Relaxed structures: amorphous Ga0.6Zr0.4O1.03N0.44 on GaN

The learned potential PET-MAD made the insulator by melting and quenching. DFT then relaxed each cell, the stacks only partly.

A cell of the glass alone (Ga29N21O50Zr19), relaxed in r2SCAN:
119
Lattice="11.4114 0.0553 -0.0886 0.0553 11.6687 -0.3182 -0.0886 -0.3182 11.7458" pbc="T T T"
Ga 3.124 7.506 -0.226
O 4.628 8.67 -0.113
Ga 1.924 4.642 -0.013
O 7.779 9.511 0.011
O 5.535 10.977 0.2
Ga 9.223 8.366 0.31
O 10.669 9.512 0.314
N 2.003 8.883 0.356
O 10.095 4.688 0.476
Zr 3.56 10.363 0.641
N 2.666 0.655 0.659
N 4.92 3.169 0.682
N 3.067 5.904 0.804
O 9.719 2.209 1.032
Ga 6.673 2.592 1.122
O 7.191 4.411 1.12
Ga 8.546 5.693 1.196
Zr 10.757 0.281 1.319
Zr 5.095 5.322 1.332
Ga 3.661 2.042 1.404
Zr 7.214 10.992 1.374
O 1.142 4.147 1.587
O 6.222 6.84 1.914
O 0.329 6.906 1.946
O 8.944 7.438 1.908
O 0.903 10.812 1.879
Zr 10.669 3.53 2.179
N 9.258 11.426 2.165
Zr 0.907 8.77 2.298
N 6.723 1.247 2.452
O 3.68 10.467 2.537
N 0.368 1.628 2.842
Zr 1.896 5.81 2.804
O 9.29 5.089 2.952
O 6.87 9.911 2.987
O 2.543 7.764 3.092
N 3.597 1.87 3.24
O 4.08 5.152 3.208
Ga 6.557 8.062 3.185
Zr 2.032 0.267 3.45
Ga 8.304 1.209 3.542
Zr 9.836 7.105 3.824
N 10.741 9.068 3.834
Ga 5.419 1.615 3.907
Ga 9.775 10.68 3.903
N 9.426 2.635 3.955
O 1.366 4.22 4.202
Ga 3.494 8.958 4.193
O 1.972 10.101 4.199
N 6.339 3.227 4.295
O 0.417 6.432 4.405
Ga 2.688 2.955 4.474
O 7.935 7.714 4.463
Ga 11.052 1.837 4.553
N 5.219 8.396 4.553
Zr 8.152 4.096 4.704
Ga 5.163 4.613 4.679
Ga 6.622 10.681 4.85
N 8.249 0.002 5.148
O 11.133 0.008 5.09
O 5.246 0.21 5.063
O 2.018 1.345 5.268
O 6.536 5.648 5.433
N 9.58 5.554 5.554
O 3.72 3.939 5.689
Zr 0.647 9.549 5.699
Zr 0.243 5.11 5.859
Zr 6.377 7.624 5.999
O 2.513 8.501 5.966
N 0.064 2.948 6.225
O 6.857 9.647 6.435
O 11.187 8.107 6.568
Ga 8.396 1.021 6.761
N 8.262 2.966 6.819
Ga 2.919 7.124 7.012
Zr 1.095 1.302 7.122
Ga 8.821 5.82 7.216
O 4.743 6.964 7.212
O 0.86 10.902 7.221
N 1.788 5.609 7.337
Ga 10.076 3.071 7.399
Ga 2.975 4.036 7.386
O 10.138 1.137 7.708
N 8.422 7.552 7.835
O 2.592 2.329 7.851
Ga 7.656 10.163 8
Ga 10.181 8.236 8.088
O 7.459 0.375 8.246
O 10.258 4.833 8.172
O 9.506 10.028 8.29
Ga 7.552 3.376 8.533
O 7.392 5.213 8.511
O 4.319 4.359 8.58
Zr 10.983 11.38 8.837
Ga 1.234 6.319 9.126
Zr 4.803 6.241 9.236
O 0.747 1.292 9.301
O 6.254 2.489 9.403
O 6.426 10.336 9.406
Ga 7.832 6.857 9.497
N 11.276 7.604 9.501
N 2.965 6.908 9.598
O 6.212 7.634 9.706
Ga 6.237 0.573 9.791
O 9.036 3.138 9.858
O 4.344 0.916 9.981
O 1.102 10.551 10.063
Zr 4.561 3.163 10.279
Zr 10.106 4.995 10.347
Zr 2.366 0.775 10.424
O 0.723 4.937 10.391
O 2.565 2.829 10.828
Ga 0.551 8.822 10.844
Ga 6.033 9.141 10.813
O 10.054 0.231 10.938
O 5.168 5.066 10.902
N 8.775 6.446 11.048
Ga 8.964 1.731 11.055
O 7.259 1.081 11.415

A cell of the glass alone (Ga29N21O50Zr19), relaxed in r2SCAN:
119
Lattice="11.7451 0.314 0.0086 0.314 11.6458 -0.0413 0.0086 -0.0413 11.3853" pbc="T T T"
O 11.753 0.916 0.051
Zr 7.149 6.372 0.142
O 9.158 6.233 0.193
N 6.31 8.209 0.196
Ga 6.889 10.033 0.212
Zr 10.491 10.877 0.186
Ga 4.495 8.016 0.469
N 1.266 2.963 0.763
Ga 3.122 3.474 0.815
Ga 5.991 1.657 0.855
O 10.38 8.737 0.945
O 3.778 9.651 1.017
O 8.541 10.326 1.125
O 10.019 3.13 1.219
O 1.343 8.762 1.18
N 6.048 11.422 1.186
Ga 11.784 7.58 1.321
Zr 3.959 11.631 1.423
Ga 8.992 1.603 1.55
N 4.249 2.1 1.588
Zr 0.281 1.5 1.91
O 11.093 5.306 1.885
O 6.437 5.811 1.964
O 7.32 1.949 2.237
N 10.326 0.436 2.262
O 3.946 7.429 2.459
O 1.934 0.452 2.613
N 3.088 4.388 2.713
Ga 2.098 8.154 2.746
Zr 8.901 9.382 2.846
Ga 10.063 4.206 3
N 0.77 6.849 3.039
O 6.792 9.146 3.047
Ga 6.464 11.124 2.983
Zr 1.058 4.633 3.1
Zr 4.774 5.525 3.307
O 9.112 7.37 3.342
Ga 3.955 2.752 3.388
O 11.669 3.172 3.432
Ga 7.772 6.069 3.447
N 8.372 4.355 3.609
N 4.663 10.935 3.601
O 5.511 3.69 3.783
Zr 4.951 8.843 3.774
Ga 7.228 2.97 3.942
N 10.577 9.649 4.037
O 7.987 11.14 3.994
Ga 11.02 11.496 3.966
Ga 10.895 7.254 4.13
O 2.601 9.25 4.104
O 10.816 5.386 4.444
O 6.318 6.799 4.372
Zr 2.866 11.603 4.528
O 0.519 0.15 4.912
O 3.394 1.842 4.967
O 1.49 4.621 5.096
O 4.206 5.759 5.259
O 9.817 0.476 5.567
N 7.139 2.127 5.611
O 4.611 8.448 5.66
Zr 7.892 0.262 5.93
Ga 11.523 4.444 5.858
O 10.949 7.691 5.919
Ga 2.779 8.748 5.946
Ga 10.493 9.491 5.907
Ga 2.725 5.4 6.276
O 2.825 10.561 6.292
Zr 5.888 6.708 6.479
O 8.896 9.779 6.714
N 11.027 2.925 6.779
Ga 3.79 2.333 6.873
Zr 11.409 0.914 6.954
N 2.186 7.27 6.955
O 11.779 10.243 7.026
Ga 7.085 3.338 7.066
N 7.223 5.232 7.071
Ga 0.329 6.999 7.312
N 2.878 3.887 7.441
O 11.821 5.496 7.402
O 6.566 8.244 7.454
O 7.522 11.587 7.747
N 4.154 0.775 7.844
O 5.347 3.182 7.986
Ga 3.118 11.203 8.014
O 4.548 6.348 8.113
O 8.367 2.584 8.331
O 1.252 0.608 8.412
Ga 10.144 3.381 8.402
Ga 1.212 4.097 8.417
Zr 7.808 9.437 8.423
O 10.145 0.476 8.468
Ga 3.205 7.574 8.646
O 11.28 8.085 8.735
Ga 11.026 10.212 8.717
Ga 7.886 5.622 8.761
O 3.044 9.552 8.878
Zr 4.26 4.595 9.208
O 2.257 5.489 9.17
Ga 4.854 1.643 9.319
O 9.495 4.847 9.405
O 8.294 7.403 9.355
Zr 7.901 0.874 9.467
N 11.761 3.486 9.606
N 9.542 9.814 9.859
O 6.971 10.589 9.88
O 3.345 2.689 10.049
O 6.39 5.266 10.01
Zr 1.322 1.662 10.326
Zr 10.078 7.777 10.321
O 0.36 9.872 10.296
N 6.325 1.819 10.421
N 3.113 7.655 10.588
Ga 2.068 6.099 10.884
Zr 2.264 9.659 10.856
O 2.981 11.635 10.982
N 0.201 6.165 11.128
O 8.959 0.816 11.218
Zr 10.797 4.647 11.28
O 3.628 5.005 11.307

A cell of the glass alone (Ga29N21O50Zr19), relaxed in r2SCAN:
119
Lattice="11.7787 -0.2086 0.0433 -0.2086 11.6068 -0.1487 0.0433 -0.1487 11.3704" pbc="T T T"
O 1.148 9.17 -0.097
O 10.855 5.308 0.019
O 5.88 10.432 0.056
Zr 6.641 0.902 0.184
Ga 8.313 3.961 0.267
Zr 0.488 7.032 0.435
O 10.549 8.018 0.371
Ga 2.597 10.211 0.411
Zr 10.119 0.98 0.524
N 5.519 7.598 0.462
N 6.661 3.037 0.705
O 8.007 5.714 0.706
Ga 2.649 4.165 0.794
N 2.429 0.364 1.084
Ga 9.41 9.322 1.128
Ga 11.229 4.02 1.282
Ga 3.772 7.564 1.258
N 9.682 3.052 1.405
O 8.33 0.801 1.463
N 1.087 5.038 1.605
Ga 4.074 1.201 1.761
N 3.541 9.369 1.789
O 11.376 0.609 1.896
Zr 7.009 6.858 1.868
N 7.708 8.999 1.893
N 3.663 3.109 2.049
O 5.75 0.34 2.122
Ga 5.5 3.716 2.091
Zr 5.686 9.806 2.162
O 1.079 7.732 2.428
Ga 1.255 0.507 2.531
O 3.351 6.284 2.559
O 5.865 5.394 2.747
O 10.203 9.456 2.924
Zr 8.343 2.262 3.088
Ga 2.218 9.076 3.147
Ga 1.521 6.028 3.169
O 5.604 7.952 3.272
O 1.089 10.545 3.411
O 6.277 2.695 3.561
Ga 8.584 8.795 3.556
O 8.451 6.947 3.696
O 3.935 1.078 3.789
O 1.373 1.966 3.753
Ga 3.184 2.78 3.876
O 5.393 10.479 4.126
O 7.665 0.598 4.21
Zr 4.555 6.505 4.18
Ga 5.725 0.778 4.267
Ga 11.312 9.856 4.364
N 9.807 1.954 4.47
O 8.2 4.026 4.537
N 3.103 8.458 4.67
Ga 11.63 1.614 4.811
N 4.118 4.083 4.846
N 1.403 5.842 4.989
O 8.511 9.68 5.106
O 6.267 5.946 5.33
O 11.098 -0.142 5.365
Ga 4.295 9.724 5.442
Zr 6.16 3.716 5.478
Zr 8.407 6.031 5.469
Zr 8.991 0.165 5.667
O 11.364 8.597 5.68
Ga 2.086 7.464 5.888
O 6.026 1.736 6.065
O 11.656 2.964 6.092
Zr 9.539 3.278 6.078
O 10.226 5.323 6.208
O 3.796 6.525 6.302
O 3.73 11.275 6.312
Ga 3.537 4.596 6.535
O 5.543 8.715 6.462
Ga 7.369 9.171 6.501
Zr 0.55 5.03 6.68
O 7.795 4.327 6.89
O 7.42 10.941 6.945
N 7.884 7.409 6.95
N 8.879 1.677 7.249
O 5.229 4.623 7.312
Zr 5.682 6.687 7.27
O 1.027 7.124 7.407
O 2.141 4.172 7.537
Zr 10.915 8.173 7.566
O 2.579 9.236 7.595
Zr 6.626 0.972 7.934
O 9.624 9.57 8.077
Zr 3.067 11.047 8.089
O 5.162 11.046 8.62
O 11.576 3.92 8.686
Ga 7.239 4.188 8.709
O 9.892 6.685 8.89
Ga 8.112 7.198 8.857
O 4.437 7.574 8.928
O 0.315 9.299 8.892
N 6.203 2.629 9.003
O 1.994 1.044 9.087
Ga 9.214 1.937 9.128
N 6.682 5.979 9.14
Zr 2.083 8.045 9.272
Ga 0.686 2.643 9.384
O 7.4 8.893 9.436
Ga 8.688 10.377 9.462
Ga 10.355 4.995 9.639
N 8.851 3.762 9.742
O 0.667 6.777 9.845
Zr 5.411 9.384 9.791
N 8.08 0.484 9.87
O 10.889 1.535 10.01
O 3.312 9.839 10.03
Zr 4.972 6.152 10.382
Ga 5.232 2.984 10.575
Ga 11.312 9.247 10.595
Ga 2.702 1.29 10.837
O 1.601 2.824 11.02
N 4.124 4.446 10.983
N 9.866 10.348 11.032
N 4.576 1.264 11.109
O 2.82 6.988 11.113

A cell of the glass alone (Ga29N21O50Zr19), relaxed in r2SCAN:
119
Lattice="11.5047 -0.2247 0.1767 -0.2247 11.5472 -0.0374 0.1767 -0.0374 11.5205" pbc="T T T"
Zr 1.98 7.835 0.079
Ga 7.818 9.192 0.251
O 10.429 3.782 0.405
O -0.087 7.234 0.493
Ga 0.621 10.931 0.517
Ga 6.468 1.402 0.558
O 4.566 1.729 0.586
O 4.373 4.855 0.801
Ga 8.212 6.252 0.86
Ga 0.148 2.699 0.957
Ga 8.747 3.19 1.041
Ga 6.11 4.442 1.204
Zr 9.576 0.068 1.323
Ga 5.473 7.446 1.26
N 1.891 3.064 1.414
Ga 2.516 4.82 1.401
O 2.251 11.361 1.38
O 7.374 0.091 1.491
O 3.705 7.83 1.546
Ga 2.996 1.598 1.633
N 6.675 8.839 1.703
N 6.994 2.838 1.847
O 1.419 8.848 1.754
N 6.625 6.106 2.073
O 10.075 2.1 2.29
O 9.266 7.097 2.272
O 11.045 10.912 2.289
Ga 2.749 9.952 2.544
Ga 6.222 10.463 2.541
Zr 11.384 7.129 2.773
O 8.795 9.967 2.773
N 1.951 5.944 2.943
N 4.463 10.668 3.083
Ga 3.203 7.261 3.39
Zr 7.944 8.106 3.417
O 3.076 1.543 3.642
Ga 6.906 2.732 3.709
Ga 6.033 5.846 3.83
O -0.031 8.871 3.901
O 10.885 5.665 3.986
Zr 10.303 10.323 4.135
N 2.656 8.959 4.232
Ga 4.52 0.582 4.343
O 8.877 0.633 4.343
Zr 10.116 2.234 4.329
O 0.59 3.291 4.254
O 5.757 4.107 4.303
Ga 0.933 5.103 4.338
N 4.869 7.238 4.333
O 6.609 10.074 4.522
Ga 1.577 1.794 4.656
O 8.48 3.413 4.678
O 11.436 0.607 4.754
N 6.056 1.516 4.847
O 7.357 6.705 4.916
Zr 4.643 9.27 4.95
O 9.089 8.703 4.96
Zr 7.465 0.125 5.78
Zr 1.286 8.886 5.831
O 3.9 11.107 5.867
O 1.224 5.327 6.21
O 11.344 10.107 6.213
Zr 5.576 3.236 6.326
O 1.656 1.283 6.407
O 4.513 5.131 6.387
O 10.151 2.201 6.501
Zr 6.03 6.635 6.548
O 9.105 10.828 6.486
O 11.184 7.569 6.697
Zr 8.748 3.792 6.784
O 2.721 7.494 6.786
O 5.273 8.641 6.8
Zr 9.521 8.741 6.879
O 7.334 2.158 7.018
O 6.964 4.769 7.019
Ga 2.872 5.638 6.99
Zr 11.053 0.458 7.07
O 4.283 2.06 7.127
O 9.919 5.18 7.197
Zr 3.139 0.435 7.608
Ga 11.465 5.963 7.597
O 7.917 7.667 7.624
N 2.051 9.854 7.583
O 6.794 11.334 7.699
Zr 3.703 8.679 8.213
O 5.413 6.793 8.547
O 0.833 0.374 8.585
Ga 7.797 1.383 8.683
O 2.816 5.189 8.747
O 9.548 0.617 8.845
O 10.333 9.316 8.823
O 4.247 10.598 8.792
Ga 0.788 10.089 8.947
O 8.654 3.202 9.046
N 0.155 6.594 9.236
Ga 5.954 10.918 9.316
N 0.426 3.333 9.377
O 3.107 1.473 9.547
Zr 7.094 7.666 9.51
N 5.378 3.898 9.707
Ga 9.107 10.555 9.696
Ga 1.244 1.725 9.915
Ga 7.196 4.012 9.921
Ga 1.173 5.052 9.852
N 7.248 9.685 9.949
O 3.439 7.866 10.01
N 6.444 1.148 10.117
Ga 4.731 2.165 10.176
Ga 10.206 2.761 10.222
Zr 4.269 5.657 10.212
Zr 10.747 7.785 10.59
N 0.924 9.475 10.702
N 8.636 7.418 10.947
O 5.824 6.914 10.999
N 2.332 5.695 11.281
N 0.318 1.031 11.445
O 9.057 1.662 11.39
N 9.596 10.1 11.439
N 7.891 4.563 11.545

A cell of the glass alone (Ga29N21O50Zr19), relaxed in r2SCAN:
119
Lattice="11.5401 0.1189 -0.2521 0.1189 11.6726 -0.0718 -0.2521 -0.0718 11.7439" pbc="T T T"
O 2.5 3.906 -0.065
N 10.014 6.652 -0.109
O 11.058 4.062 -0.024
Zr 7.676 2.061 0.103
O 7.497 9.656 0.054
Ga 0.267 5.75 0.187
Ga 0.458 9.562 0.347
O 1.919 10.638 0.378
N 5.069 11.402 0.374
Ga 9.422 10.504 0.585
O 4.551 2.736 0.785
Ga 6.315 5.211 0.884
Ga 9.024 5.427 0.954
O 8.92 0.658 1.144
Zr 1.084 2.892 1.118
N 7.78 3.993 1.122
O 7.428 6.671 1.059
N 0.664 7.967 1.247
O 2.446 1.28 1.409
Ga 10.406 7.696 1.49
Ga 7.465 8.441 1.541
Ga 4.905 9.836 1.475
O 11.244 10.801 1.506
Zr 3.625 4.621 1.62
N 1.25 5.192 1.815
Zr 4.451 1.161 2.017
O 6.528 1.677 2.044
N 9.213 9.09 1.967
O 3.672 6.686 2.233
Ga 1.876 7.047 2.222
Zr 1.432 11.531 2.286
O 0.03 1.635 2.35
O 5.507 4.658 2.534
O 10.035 6.098 2.518
N 5.999 8.9 2.63
O 3.612 10.815 2.565
Ga 9.865 1.307 2.697
O 2.818 3.337 2.943
Zr 7.118 3.225 3.114
O 9.018 2.81 3.289
Ga 4.794 7.598 3.335
Ga 0.132 5.393 3.431
Ga 9.691 9.929 3.564
O 1.207 6.944 3.972
O 1.416 10.18 4.109
N 10.243 11.727 4.091
N 4.465 1.217 4.238
O 1.813 0.835 4.251
O 6.165 6.929 4.446
Ga 2.955 2.355 4.493
O 8.091 10.177 4.557
N 4.003 8.708 4.674
O 10.535 8.681 4.719
Zr 3.543 10.817 4.691
Ga 0.853 8.558 4.781
O 0.115 4.429 4.929
O 6.616 4.009 5.037
Zr 6.471 9.009 5.066
N 7.434 1.472 5.363
Ga 8.637 0.107 5.454
O 5.523 10.74 5.515
Zr 0.372 0.247 5.612
Ga 5.975 5.584 5.632
Ga 5.668 0.949 5.705
Ga 7.889 3.078 6.102
N 2.462 2.907 6.213
O 9.218 4.364 6.242
O 11.253 1.995 6.264
O 8.025 8.243 6.354
O 1.728 8.398 6.369
Zr 11.285 3.954 6.463
Zr 3.644 7.761 6.49
N 4.249 5.709 6.618
O 0.033 10.348 6.641
Zr 9.924 9.082 6.7
N 2.76 11.309 6.741
Ga 2.785 4.591 6.766
O 5.546 8.327 6.863
O 9.149 10.979 7.064
O 6.85 5.838 7.302
Ga 3.067 1.642 7.504
N 5.02 1.146 7.556
O 1.287 5.309 7.56
O 7.485 3.292 7.943
Ga 8.587 4.945 7.977
N 11.272 8.293 8.078
Zr 1.5 9.842 8.057
Zr 7.105 7.993 8.191
Ga 4.373 11.078 8.164
Ga 5.271 5.548 8.325
O 10.379 4.324 8.468
Ga 6.043 2.353 8.631
Ga 1.193 6.902 8.644
N 2.827 8.031 8.606
O 8.713 9.128 8.75
O 9.911 1.388 8.857
O 8.606 6.569 8.885
O 4.9 3.898 8.953
N 5.545 9.781 9.093
Zr 9.695 11.191 9.116
O 0.291 11.06 9.246
N 2.558 2.152 9.257
O 5.586 6.983 9.407
N 2.892 10.972 9.448
Zr 10.042 7.77 9.836
Ga 4.306 8.335 9.773
Ga 1.426 0.753 9.859
Zr 10.343 2.954 9.945
O 0.396 6.464 10.276
O 7.946 0.121 10.372
O 5.825 1.781 10.427
O 8.501 2.967 10.591
Zr 3.83 3.145 10.614
Zr 6.313 10.879 10.651
N 10.168 9.722 10.815
O 0.359 1.7 11.099
Ga 3.245 10.567 11.203
O 4.562 5.048 11.593
O 3.963 8.814 11.588

A cell of the glass alone (Ga29N21O50Zr19), relaxed in r2SCAN:
119
Lattice="12.0035 -0.1602 -0.3785 -0.1602 11.2111 0.0225 -0.3785 0.0225 11.5836" pbc="T T T"
Zr 10.123 6.188 -0.231
N 6.74 3.108 0.011
O 6.007 8.324 0.018
Ga 2.991 9.549 0.134
Ga 9.205 0.119 0.227
O 3.388 7.453 0.281
O 10.463 8.529 0.315
Ga 6.764 6.679 0.488
O 10.784 4.074 0.716
O 5.11 1.067 0.777
Zr 2.907 1.449 0.808
Zr 8.719 3.353 0.802
Ga 1.547 7.291 0.784
O 11.108 0.006 0.912
N 1.059 2.366 0.887
N 3.91 3.541 0.886
O 8.464 6.979 0.878
Ga 11.72 9.558 1.157
N 1.445 9.106 1.326
Zr 6.151 10.459 1.304
N 1.466 5.449 1.425
Ga 5.597 2.85 1.551
N 4.196 9.766 1.587
O 8.472 9.988 1.626
O 8.863 1.432 1.704
Ga 4.587 7.845 1.735
O 10.708 6.477 1.856
Ga 9.29 8.295 1.958
Ga 2.965 4.576 2.138
O 5.821 6.366 2.07
Ga 0.442 1.273 2.263
O 2.236 0.406 2.377
Ga -0.127 5.122 2.361
O 8.427 4.348 2.57
O 10.872 9.451 2.924
O 6.708 0.2 3
Zr 9.584 0.213 3.135
O 6.196 8.692 3.075
Ga 9.562 5.66 3.217
O 3.458 7.633 3.205
Zr 2.643 9.583 3.186
N 11.47 1.152 3.426
N 5.758 2.987 3.393
Ga 6.781 6.95 3.601
N 11.171 4.66 3.733
N 8.706 7.348 3.663
N 3.219 4.735 3.934
Ga 10.985 2.78 4.124
Ga 7.393 2.612 4.158
O 1.234 8.034 4.227
O 4.14 10.403 4.355
N 9.098 1.921 4.5
Zr 6.16 10.125 4.465
O 8.375 10.204 4.625
Ga 0.145 9.427 4.715
Zr 2.611 6.583 4.849
O 1.607 10.575 4.861
Zr 4.682 3.794 5.048
O 6.246 5.873 5.078
Ga 9.09 8.553 5.117
O 10.939 8.971 5.627
Zr 3.409 0.144 5.934
Zr 11.368 5.038 5.862
O 9.192 5.402 5.886
O 6.424 8.502 5.889
N 6.767 3.106 6.009
O 3.719 7.8 5.983
N 11.412 3.029 6.06
Ga 7.486 4.793 6.122
Ga 9.798 1.854 6.241
O 1.323 5.68 6.282
N 4.107 2.114 6.378
O 5.538 10.976 6.441
O 4.061 5.257 6.532
Zr 5.232 6.995 6.889
N 8.836 8.632 7.055
O 10.406 0.327 7.183
Ga 10.466 9.736 7.265
Zr 6.154 1.615 7.358
Zr 7.013 9.635 7.479
O 10.976 6.293 7.572
O 7.769 0.338 7.731
O 2.513 10.919 7.67
O 7.113 5.624 7.809
Zr 9 6.69 7.839
O 9.605 2.735 7.87
Ga 3.618 2.586 8.23
O 1.934 3.3 8.233
Zr 2.589 5.564 8.17
O 1.606 7.183 8.476
Zr -0.053 2.719 8.554
O 5.939 8.477 8.581
O 4.228 6.724 8.673
O 11.265 9.057 8.804
Zr 9.169 1.208 9.047
N 4.689 1.186 9.131
O 7.125 2.409 9.054
O 4.52 3.967 9.152
Ga 0.011 7.445 9.223
Ga 3.245 11.028 9.333
O 11.263 1.205 9.48
Zr 6.757 4.357 9.729
N 9.084 7.296 9.684
N -0.301 4.004 10.02
Ga 4.681 7.965 9.995
O 3.479 9.359 10.035
Ga 9.823 8.938 10.082
O 8.983 10.533 10.077
O 2.398 5.206 10.233
Ga 5.822 1.539 10.66
N 8.363 4.782 10.747
O 5.48 5.732 10.809
O 2.359 0.166 10.878
Ga 3.968 4.549 10.893
O 9.312 1.957 10.977
Ga 11.198 2.571 10.987
Ga 0.733 5.116 11.043
N -0.131 6.845 11.003
O 6.916 0.132 11.24
